Fr2ZrH6 (P-3m1)

This crystal was modelled from Fr2HfF6 (P-3m1; itself a constructed crystal) by replacing F by H, then replacing Hf by Zr.

How was it computed?
HSE06: hybrid DFT (VASP), gave the structure
r2SCAN: meta-GGA DFT (VASP), relaxed for itself
PET-MAD-S 1.6+D3(BJ): machine-learned potential, relaxed for itself

Computing times, on virtual CPUs of a shared AMD EPYC server
Method | k-points | One run
HSE06 (VASP) | 3×3×3 | 6.5 min on 4 CPUs
r2SCAN (VASP) | 5×5×5 | 3.3 min on 1 CPU
TASK (VASP) | 5×5×5 | 2.7 min on 1 CPU
RS-DDH (VASP) | 3×3×3 | 3.6 min on 4 CPUs
PET-MAD-S 1.6+D3(BJ) | n/a | under 1 s on 1 CPU
One run is the wall time to compute the 9-atom cell from scratch, at fixed geometry with those k-points, plus any analysis of its bands, orbitals and charges, which differs between methods. One run of RS-DDH (VASP) leaves out the run for its permittivity. Semilocal runs correct the energies, forces and stresses of HSE06 (VASP) for a coarse k-mesh, and a single run's time leaves them out.

The HSE06 k-mesh is coarse, which can put its gap about 0.1 eV off.

Where are the atoms?
data_Fr2ZrH6
_symmetry_space_group_name_H-M 'P-3m1'
_symmetry_Int_Tables_number 164
_cell_length_a 6.63
_cell_length_b 6.63
_cell_length_c 5.108
_cell_angle_alpha 90
_cell_angle_beta 90
_cell_angle_gamma 120
loop_
_atom_site_label
_atom_site_fract_x
_atom_site_fract_y
_atom_site_fract_z
H1 0.1471 0.2942 0.2059
Zr1 0 0 0
Fr1 0.6667 0.3333 0.3048

Zr has 6 H at 1.99 Å.

What is known of its stability?
At 0 K, PBEsol in the program VASP finds it unstable, with imaginary vibration at the zone centre (down to 730i cm⁻¹).

What does the calculation predict?
Property | HSE06 | r2SCAN | PET-MAD-S 1.6+D3(BJ)
Band gap (eV) | 2.79 | 1.86 | n/a
Formation energy (eV/atom) | −0.081 | −0.126 | −0.104
Volume per atom (Å³) | 21.61 | 21.29 | 20.33
Bulk modulus (GPa) | 11 | 13 | 15
Harmonic-mean hole mass (m_e) | n/a | 0.91 | n/a
Shear modulus (GPa) | 7 | 8 | 8

In HSE06 the gap is direct; the valence edge is mainly H s; the conduction edge is mainly Zr d. TASK in the program VASP disagrees on the harmonic-mean hole mass, giving 1.29 m_e. PBEsol in the program VASP disagrees on the harmonic-mean hole mass, giving 0.55 m_e.